Relaxed structures from a DFT study of the gas-phase silylation WOF4 + Si2H6 → WO(SiH3)F3 + SiH3F

They can include metastable forms and fragments. Learned potentials proposed many of the starting structures.

A free molecule (3 F, 3 H, 1 O, 1 Si and 1 W atoms, singlet), relaxed in ωB97X-D3(BJ):
9
pbc="F F F"
W 0.802 0.665 0.553
F 0.687 1.477 2.238
F 1.127 -0.952 1.403
F -0.291 2.006 -0.118
O 2.121 0.771 -0.474
Si -0.864 -0.796 -0.747
H -2.052 -0.882 0.144
H -0.299 -2.147 -0.973
H -1.233 -0.143 -2.025

The products' complex (4 F, 6 H, 1 O, 2 Si and 1 W atoms, singlet), relaxed in ωB97X-D3(BJ):
14
pbc="F F F"
W 1.383 0.191 0.296
F 0.819 1.905 -0.137
F 0.662 0.421 2.046
F -1.112 -0.087 0.254
F 1.21 -1.646 0.491
O 3.038 0.342 0.117
Si -2.115 0.071 1.546
H -3.466 -0.159 0.988
H -1.756 -0.968 2.529
H -1.973 1.444 2.064
Si 0.893 -0.307 -2.192
H -0.561 -0.52 -2.4
H 1.633 -1.531 -2.591
H 1.346 0.846 -3.012
